Relaxed crystal structures

SrZr2ON2 (P-3m1), relaxed in r2SCAN:
{"group": "P-3m1", "cell": {"a": 3.341, "c": 8.501}, "sites": [["Sr", "1a", 0, 0, 0], ["N", "2d", "1/3", "2/3", 0.2134], ["Zr", "2d", "2/3", "1/3", 0.338], ["O", "1b", 0, 0, 0.5]]}

KZr2CO2 (P-3m1), relaxed in r2SCAN:
{"group": "P-3m1", "cell": {"a": 3.282, "c": 8.93}, "sites": [["K", "1a", 0, 0, 0], ["O", "2d", "1/3", "2/3", 0.2157], ["Zr", "2d", "2/3", "1/3", 0.3525], ["C", "1b", 0, 0, 0.5]]}

K2Zr6C3O6 (P-31m), relaxed in r2SCAN:
{"group": "P-31m", "cell": {"a": 5.659, "c": 9.036}, "sites": [["K", "2c", "1/3", "2/3", 0], ["O", "6k", 0.3386, 0, 0.2253], ["Zr", "6k", 0.6681, 0, 0.3511], ["C", "1b", 0, 0, 0.5], ["C", "2d", "1/3", "2/3", 0.5]]}

SrZr2N3 (P-3m1), relaxed in PBEsol:
{"group": "P-3m1", "cell": {"a": 3.292, "c": 8.515}, "sites": [["Sr", "1a", 0, 0, 0], ["N", "2d", "1/3", "2/3", 0.2084], ["Zr", "2d", "2/3", "1/3", 0.3427], ["N", "1b", 0, 0, 0.5]]}

LaZr2CN2 (P-3m1), relaxed in r2SCAN:
{"group": "P-3m1", "cell": {"a": 3.37, "c": 8.61}, "sites": [["La", "1a", 0, 0, 0], ["N", "2d", "1/3", "2/3", 0.1994], ["Zr", "2d", "2/3", "1/3", 0.3441], ["C", "1b", 0, 0, 0.5]]}

SrZr2N3 (P63/mmc), relaxed in r2SCAN:
{"group": "P6_3/mmc", "cell": {"a": 3.312, "c": 17.468}, "sites": [["Sr", "2a", 0, 0, 0], ["N", "4f", "1/3", "2/3", 0.104], ["Zr", "4f", "2/3", "1/3", 0.1668], ["N", "2b", 0, 0, 0.25]]}

SrZr2N3 (P63mc), relaxed in r2SCAN:
{"group": "P6_3mc", "cell": {"a": 3.297, "c": 17.409}, "sites": [["Sr", "2b", "1/3", "2/3", 0], ["N", "2a", 0, 0, 0.1057], ["Zr", "2b", "2/3", "1/3", 0.1722], ["N", "2b", "1/3", "2/3", 0.2452], ["Zr", "2a", 0, 0, 0.3305], ["N", "2b", "1/3", "2/3", 0.4005]]}
